Relaxed structures from a DFT study of 2,2,6,6-tetramethyl-3,5-heptanedione (enol) adsorbed on bare W(110)

They can include metastable forms and reference structures, such as a clean host or a free molecule. Learned potentials proposed many of the starting structures, and made any amorphous part.

A slab (C11H20O2W84), relaxed in r2SCAN+rVV10 with the first 42 atoms held:
117
Lattice="12.9382 0 0 -5.9863 11.47 0 0 0 31" pbc="T T F"
W 3.862 0.273 5
W 11.586 0.819 5
W 6.373 1.365 5
W 1.159 1.912 5
W 8.883 2.458 5
W 3.669 3.004 5
W -1.545 3.55 5
W 6.179 4.096 5
W 0.966 4.643 5
W 8.69 5.189 5
W 3.476 5.735 5
W -1.738 6.281 5
W 5.986 6.827 5
W 0.772 7.374 5
W 8.497 7.92 5
W 3.283 8.466 5
W -1.931 9.012 5
W 5.793 9.558 5
W 0.579 10.104 5
W -4.635 10.651 5
W 3.09 11.197 5
W 0 0 7.235
W 7.724 0.546 7.235
W 2.51 1.092 7.235
W 10.235 1.639 7.235
W 5.021 2.185 7.235
W -0.193 2.731 7.235
W 7.531 3.277 7.235
W 2.317 3.823 7.235
W 10.042 4.37 7.235
W 4.828 4.916 7.235
W -0.386 5.462 7.235
W 7.338 6.008 7.235
W 2.124 6.554 7.235
W -3.09 7.101 7.235
W 4.635 7.647 7.235
W -0.579 8.193 7.235
W 7.145 8.739 7.235
W 1.931 9.285 7.235
W -3.283 9.832 7.235
W 4.441 10.378 7.235
W -0.772 10.924 7.235
W 3.85 0.286 9.448
W 3.296 8.453 9.448
W 11.578 0.819 9.471
W 6.361 1.349 9.493
W 1.146 1.911 9.466
W 8.873 2.443 9.475
W 3.665 3.007 9.468
W -1.55 3.553 9.472
W 6.179 4.093 9.471
W 0.962 4.645 9.469
W 8.696 5.189 9.472
W 3.481 5.731 9.462
W -1.722 6.303 9.488
W 5.997 6.825 9.467
W 0.784 7.394 9.489
W 8.505 7.915 9.47
W -1.932 9.025 9.469
W 5.798 9.559 9.467
W 0.576 10.101 9.492
W -4.639 10.648 9.468
W 3.074 11.18 9.491
W 12.927 0.006 11.633
W 2.481 1.092 11.599
W 10.223 1.621 11.634
W -0.21 2.733 11.634
W 7.529 3.285 11.62
W 2.293 3.815 11.611
W 10.033 4.365 11.635
W 4.841 4.925 11.616
W -0.399 5.461 11.623
W 7.352 6.002 11.639
W 2.139 6.519 11.625
W -3.075 7.12 11.628
W 4.679 7.635 11.601
W 7.157 8.73 11.636
W -3.303 9.828 11.608
W 4.479 10.363 11.617
W 7.719 0.583 11.742
W 4.998 2.229 11.656
W 2.009 9.236 11.728
W -0.823 10.957 11.712
W -0.545 8.258 11.787
H 4.424 2.288 13.728
H 1.592 6.073 13.714
O 1.87 9.281 13.72
O 7.174 0.144 13.804
C 0.575 8.725 13.811
C -0.474 9.749 13.817
C -0.236 11.226 13.811
H 1.681 10.752 14.008
H -0.82 6.146 14.133
H 3.035 0.245 14.193
H 6.166 2.367 14.292
H -1.384 9.47 14.333
C 5.152 2.06 14.548
H 2.732 7.223 14.542
C 1.788 6.689 14.628
C 5.067 0.586 14.924
C 0.608 7.618 14.896
C -0.67 6.796 15.005
C 3.602 0.212 15.133
H -1.566 7.417 15.091
H 4.799 2.708 15.356
H 1.878 5.933 15.412
H -2.506 10.684 15.559
H 3.141 0.921 15.824
H -0.619 6.154 15.887
H 6.86 0.696 16.17
H 1.676 9.017 16.199
C 5.814 0.398 16.255
C 0.849 8.307 16.253
H -0.051 8.831 16.578
H -0.213 10.832 16.583
H 5.347 1.013 17.027
H 1.087 7.559 17.012

A slab (C11H20O2W84), relaxed in r2SCAN+rVV10 with the first 42 atoms held:
117
Lattice="12.9382 0 0 -5.9863 11.47 0 0 0 31" pbc="T T F"
W 3.862 0.273 5
W 11.586 0.819 5
W 6.373 1.365 5
W 1.159 1.912 5
W 8.883 2.458 5
W 3.669 3.004 5
W -1.545 3.55 5
W 6.179 4.096 5
W 0.966 4.643 5
W 8.69 5.189 5
W 3.476 5.735 5
W -1.738 6.281 5
W 5.986 6.827 5
W 0.772 7.374 5
W 8.497 7.92 5
W 3.283 8.466 5
W -1.931 9.012 5
W 5.793 9.558 5
W 0.579 10.104 5
W -4.635 10.651 5
W 3.09 11.197 5
W 0 0 7.235
W 7.724 0.546 7.235
W 2.51 1.092 7.235
W 10.235 1.639 7.235
W 5.021 2.185 7.235
W -0.193 2.731 7.235
W 7.531 3.277 7.235
W 2.317 3.823 7.235
W 10.042 4.37 7.235
W 4.828 4.916 7.235
W -0.386 5.462 7.235
W 7.338 6.008 7.235
W 2.124 6.554 7.235
W -3.09 7.101 7.235
W 4.635 7.647 7.235
W -0.579 8.193 7.235
W 7.145 8.739 7.235
W 1.931 9.285 7.235
W -3.283 9.832 7.235
W 4.441 10.378 7.235
W -0.772 10.924 7.235
W 3.499 5.73 9.442
W 5.997 6.82 9.45
W 3.856 0.275 9.471
W 11.585 0.82 9.456
W 6.373 1.363 9.473
W 1.154 1.912 9.469
W 8.884 2.458 9.466
W 3.662 2.997 9.465
W -1.542 3.557 9.473
W 6.183 4.091 9.469
W 0.969 4.657 9.482
W 8.692 5.187 9.47
W -1.74 6.283 9.474
W 0.78 7.384 9.497
W 8.498 7.921 9.476
W 3.271 8.453 9.522
W -1.933 9.014 9.474
W 5.783 9.539 9.488
W 0.576 10.105 9.468
W -4.637 10.649 9.47
W 3.083 11.177 9.49
W 12.934 0.004 11.611
W 7.68 0.571 11.622
W 2.502 1.09 11.643
W 10.211 1.636 11.621
W 5.005 2.174 11.641
W -0.199 2.724 11.625
W 7.535 3.288 11.635
W 2.317 3.812 11.63
W 10.03 4.372 11.634
W 4.84 4.885 11.587
W 7.341 6.011 11.613
W -3.102 7.09 11.632
W -0.605 8.204 11.605
W 7.151 8.749 11.648
W -3.286 9.846 11.631
W -0.793 10.942 11.619
W -0.415 5.45 11.669
W 2.142 6.489 11.728
W 4.661 7.588 11.735
W 4.433 10.444 11.653
W 1.89 9.339 11.782
O 3.49 9.534 13.269
C 3.316 7.166 13.744
O 1.167 8.369 13.717
C 4.182 8.357 13.743
H -0.275 5.113 13.834
C 1.844 7.051 13.819
H 6.98 8.837 14.048
H 3.797 6.317 14.212
H 6.08 10.387 14.171
H 2.056 4.335 14.254
H -0.813 6.776 14.337
H 1.397 8.947 14.467
C -0.235 5.899 14.627
C 6.296 9.442 14.675
C 1.218 6.224 14.96
H 5.953 6.684 14.967
C 5.029 8.657 14.998
C 1.967 4.909 15.186
H -0.743 5.422 15.47
H 3.982 10.489 15.547
H 2.969 5.059 15.591
H 6.853 9.669 15.589
C 5.457 7.353 15.678
H 1.41 4.293 15.894
C 4.189 9.505 15.968
H 4.613 6.826 16.125
H 0.677 7.948 16.218
H 3.237 9.022 16.195
C 1.246 7.016 16.279
H 6.167 7.578 16.476
H 2.271 7.242 16.576
H 4.726 9.638 16.91
H 0.794 6.421 17.075

A slab (C11H20O2W84), relaxed in r2SCAN+rVV10 with the first 42 atoms held:
117
Lattice="12.9382 0 0 -5.9863 11.47 0 0 0 31" pbc="T T F"
W 3.862 0.273 5
W 11.586 0.819 5
W 6.373 1.365 5
W 1.159 1.912 5
W 8.883 2.458 5
W 3.669 3.004 5
W -1.545 3.55 5
W 6.179 4.096 5
W 0.966 4.643 5
W 8.69 5.189 5
W 3.476 5.735 5
W -1.738 6.281 5
W 5.986 6.827 5
W 0.772 7.374 5
W 8.497 7.92 5
W 3.283 8.466 5
W -1.931 9.012 5
W 5.793 9.558 5
W 0.579 10.104 5
W -4.635 10.651 5
W 3.09 11.197 5
W 0 0 7.235
W 7.724 0.546 7.235
W 2.51 1.092 7.235
W 10.235 1.639 7.235
W 5.021 2.185 7.235
W -0.193 2.731 7.235
W 7.531 3.277 7.235
W 2.317 3.823 7.235
W 10.042 4.37 7.235
W 4.828 4.916 7.235
W -0.386 5.462 7.235
W 7.338 6.008 7.235
W 2.124 6.554 7.235
W -3.09 7.101 7.235
W 4.635 7.647 7.235
W -0.579 8.193 7.235
W 7.145 8.739 7.235
W 1.931 9.285 7.235
W -3.283 9.832 7.235
W 4.441 10.378 7.235
W -0.772 10.924 7.235
W 6.392 1.357 9.441
W 0.95 4.657 9.444
W 3.871 0.296 9.49
W 11.592 0.813 9.469
W 1.151 1.926 9.461
W 8.886 2.456 9.466
W 3.668 3 9.495
W -1.553 3.549 9.467
W 6.163 4.08 9.493
W 8.681 5.188 9.472
W 3.466 5.718 9.492
W -1.749 6.283 9.466
W 5.978 6.811 9.478
W 0.77 7.378 9.468
W 8.494 7.925 9.478
W 3.285 8.462 9.47
W -1.936 9.013 9.467
W 5.802 9.558 9.474
W 0.584 10.101 9.463
W -4.617 10.672 9.495
W 3.103 11.192 9.467
W 0.013 0.014 11.64
W 7.765 0.532 11.606
W 10.24 1.627 11.637
W -0.225 2.726 11.598
W 7.551 3.251 11.623
W 10.025 4.376 11.628
W -0.409 5.465 11.6
W 7.328 5.987 11.636
W -3.1 7.104 11.635
W 4.637 7.646 11.617
W -0.595 8.186 11.612
W 7.146 8.735 11.641
W 1.947 9.291 11.62
W -3.274 9.827 11.649
W 4.458 10.368 11.64
W -0.748 10.891 11.592
W 5.099 2.132 11.733
W 2.257 3.863 11.689
W 2.114 6.596 11.651
W 2.5 1.149 11.785
W 4.824 4.932 11.751
O 4.781 1.994 13.692
C 3.442 1.559 13.837
C 2.486 2.673 13.781
C 2.801 4.128 13.797
O 4.243 4.44 13.821
H 1.761 6.812 13.792
H 4.695 3.573 14.033
H -2.725 10.092 13.99
H 0.108 5.042 14.076
H -1.067 10.792 14.116
H 1.537 2.456 14.251
H 3.442 6.668 14.46
H 1.257 0.065 14.626
C 2.391 6.448 14.639
C -2.038 10.675 14.626
C 2.129 4.971 14.908
C 3.348 0.551 15.011
C 0.62 4.763 15.007
H 0.34 3.733 15.238
C 1.906 0.325 15.469
H 2.044 7.07 15.469
H -1.851 10.054 15.508
H 0.22 5.399 15.799
H 5.242 1.1 15.946
H 1.496 1.204 15.971
C 4.179 1.101 16.186
H -4.111 10.966 16.179
C 2.743 4.605 16.27
H 3.831 4.685 16.254
H 3.89 2.121 16.434
H 2.465 3.588 16.552
H 2.365 5.277 17.042
H 4.019 0.477 17.068

A slab (C11H20O2W84), relaxed in rev-vdW-DF2 with the first 42 atoms held:
117
Lattice="12.9809 0 0 -6.0061 11.5079 0 0 0 31.1023" pbc="T T F"
W 3.875 0.274 5.016
W 11.624 0.822 5.016
W 6.394 1.369 5.016
W 1.163 1.918 5.016
W 8.912 2.466 5.016
W 3.681 3.014 5.016
W -1.55 3.562 5.016
W 6.199 4.109 5.016
W 0.969 4.658 5.016
W 8.719 5.206 5.016
W 3.487 5.754 5.016
W -1.744 6.302 5.016
W 6.006 6.849 5.016
W 0.774 7.398 5.016
W 8.525 7.946 5.016
W 3.294 8.494 5.016
W -1.937 9.042 5.016
W 5.812 9.589 5.016
W 0.581 10.137 5.016
W -4.65 10.686 5.016
W 3.1 11.234 5.016
W 0 0 7.259
W 7.75 0.548 7.259
W 2.518 1.096 7.259
W 10.269 1.644 7.259
W 5.038 2.192 7.259
W -0.194 2.74 7.259
W 7.556 3.288 7.259
W 2.325 3.836 7.259
W 10.075 4.384 7.259
W 4.844 4.932 7.259
W -0.387 5.48 7.259
W 7.362 6.028 7.259
W 2.131 6.576 7.259
W -3.1 7.124 7.259
W 4.65 7.672 7.259
W -0.581 8.22 7.259
W 7.169 8.768 7.259
W 1.937 9.316 7.259
W -3.294 9.864 7.259
W 4.456 10.412 7.259
W -0.775 10.96 7.259
W 3.863 0.286 9.478
W 11.615 0.822 9.5
W 6.381 1.353 9.524
W 1.15 1.917 9.496
W 8.902 2.45 9.505
W 3.677 3.017 9.497
W -1.556 3.565 9.501
W 6.2 4.107 9.5
W 0.965 4.66 9.498
W 8.726 5.206 9.5
W 3.491 5.75 9.493
W -1.727 6.325 9.518
W 6.017 6.848 9.498
W 0.786 7.419 9.518
W 8.533 7.941 9.499
W 3.309 8.482 9.476
W -1.939 9.055 9.497
W 5.816 9.59 9.498
W 0.578 10.134 9.523
W -4.654 10.683 9.498
W 3.083 11.218 9.521
W 2.486 1.096 11.636
W 2.303 3.827 11.646
W 4.694 7.658 11.641
W -3.315 9.862 11.644
W 12.97 0.005 11.668
W 10.258 1.627 11.67
W 5.013 2.239 11.685
W -0.208 2.74 11.67
W 7.555 3.298 11.654
W 10.068 4.378 11.669
W 4.855 4.944 11.653
W -0.398 5.478 11.656
W 7.375 6.023 11.675
W 2.146 6.539 11.654
W -3.082 7.143 11.664
W 7.179 8.759 11.671
W 4.492 10.396 11.654
W -0.825 10.991 11.745
W 7.743 0.587 11.775
W -0.548 8.28 11.824
W 2.016 9.269 11.753
O 7.195 0.136 13.847
H 4.435 2.303 13.756
H 1.577 6.112 13.786
O 1.852 9.287 13.758
C 0.543 8.745 13.867
C -0.494 9.786 13.865
C -0.243 11.262 13.859
H 1.682 10.76 14.04
H 3.038 0.258 14.233
H -0.886 6.194 14.194
H 6.189 2.384 14.328
H -1.419 9.512 14.375
C 5.167 2.076 14.586
C 1.742 6.705 14.727
H 2.702 7.234 14.68
C 5.079 0.599 14.969
C 0.563 7.65 14.972
C -0.729 6.84 15.077
C 3.608 0.228 15.18
H -1.624 7.477 15.168
H 4.808 2.734 15.395
H 1.796 5.932 15.51
H -2.523 10.732 15.613
H 3.143 0.945 15.874
H -0.688 6.187 15.963
H 6.886 0.705 16.214
C 5.828 0.423 16.307
C 0.803 8.354 16.327
H 1.65 9.053 16.272
H -0.096 8.902 16.642
H -0.235 10.894 16.659
H 5.369 1.064 17.074
H 1.024 7.606 17.103

A slab (C11H20O2W84), relaxed in vdW-DF2 with the first 42 atoms held:
117
Lattice="13.2824 0 0 -6.1456 11.7751 0 0 0 31.8246" pbc="T T F"
W 3.965 0.28 5.133
W 11.894 0.841 5.133
W 6.543 1.401 5.133
W 1.19 1.963 5.133
W 9.119 2.523 5.133
W 3.767 3.084 5.133
W -1.586 3.644 5.133
W 6.343 4.205 5.133
W 0.992 4.766 5.133
W 8.921 5.327 5.133
W 3.568 5.888 5.133
W -1.784 6.448 5.133
W 6.145 7.009 5.133
W 0.792 7.57 5.133
W 8.723 8.131 5.133
W 3.37 8.691 5.133
W -1.982 9.252 5.133
W 5.947 9.812 5.133
W 0.594 10.373 5.133
W -4.758 10.934 5.133
W 3.172 11.495 5.133
W 0 0 7.427
W 7.929 0.56 7.427
W 2.577 1.121 7.427
W 10.507 1.683 7.427
W 5.155 2.243 7.427
W -0.198 2.804 7.427
W 7.731 3.364 7.427
W 2.379 3.925 7.427
W 10.309 4.486 7.427
W 4.956 5.047 7.427
W -0.396 5.607 7.427
W 7.533 6.168 7.427
W 2.181 6.728 7.427
W -3.172 7.29 7.427
W 4.758 7.85 7.427
W -0.594 8.411 7.427
W 7.335 8.972 7.427
W 1.982 9.532 7.427
W -3.37 10.094 7.427
W 4.559 10.654 7.427
W -0.792 11.215 7.427
W 3.951 0.28 9.706
W 11.887 0.842 9.724
W 1.177 1.964 9.72
W 9.109 2.507 9.729
W 3.763 3.084 9.718
W -1.593 3.646 9.727
W 6.345 4.204 9.72
W 0.987 4.766 9.718
W 8.926 5.327 9.726
W 3.571 5.887 9.717
W -1.773 6.464 9.734
W 6.155 7.007 9.722
W 0.804 7.595 9.742
W 8.73 8.129 9.724
W 3.385 8.686 9.704
W -1.969 9.265 9.737
W 5.951 9.814 9.72
W -4.76 10.931 9.718
W 3.156 11.482 9.746
W 6.53 1.379 9.752
W 0.601 10.376 9.762
W 13.271 0.008 11.941
W 2.543 1.13 11.915
W 10.496 1.664 11.946
W 5.123 2.278 11.925
W -0.211 2.811 11.947
W 7.725 3.373 11.928
W 2.356 3.918 11.924
W 10.305 4.486 11.944
W 4.967 5.056 11.93
W -0.405 5.617 11.93
W 2.2 6.696 11.909
W -3.172 7.306 11.945
W 4.808 7.831 11.919
W 7.344 8.964 11.946
W -3.39 10.111 11.928
W 4.598 10.635 11.929
W 7.93 0.609 12.045
W 7.543 6.165 11.95
W -0.619 8.431 12.026
W 2.072 9.481 12.038
W -0.859 11.244 12.071
O 1.95 9.394 14.145
O 7.348 0.154 14.2
H 4.853 2.334 14.271
C -0.267 11.428 14.265
H 1.511 6.311 14.351
C -0.334 9.945 14.536
H 1.784 11.19 14.494
H 3.14 0.498 14.669
C 0.737 9.052 14.655
H -1.003 6.788 15.011
H -1.258 9.639 15.003
H 6.435 2.3 15.098
C 5.388 2.012 15.18
H 2.804 7.229 15.164
C 1.805 6.81 15.284
C 5.209 0.498 15.428
C 3.692 0.206 15.566
C 0.774 7.892 15.685
H -2.669 10.928 15.758
C -0.608 7.238 15.925
H 4.93 2.586 15.991
H 1.846 6.029 16.049
H -1.345 7.953 16.299
H 3.29 0.781 16.405
H 6.974 0.266 16.735
H -0.509 6.45 16.676
C 5.888 0.169 16.792
H 2.218 9.06 16.879
C 1.282 8.519 17.029
H -0.502 10.934 17.12
H 0.546 9.201 17.453
H 5.53 0.86 17.56
H 1.461 7.72 17.753
